Relaxed crystal structures

Co7Pt (P-6m2), relaxed in r2SCAN:
{"group": "P-6m2", "cell": {"a": 5.078, "c": 4.068}, "sites": [["Pt", "1c", "1/3", "2/3", 0], ["Co", "3j", 0.8331, 0.1669, 0], ["Co", "1f", "2/3", "1/3", 0.5], ["Co", "3k", 0.16, 0.84, 0.5]]}

Co8Pt (P-31m), relaxed in r2SCAN:
{"group": "P-31m", "cell": {"a": 4.383, "c": 6.186}, "sites": [["Pt", "1a", 0, 0, 0], ["Co", "2c", "1/3", "2/3", 0], ["Co", "6k", 0.3367, 0, 0.3395]]}
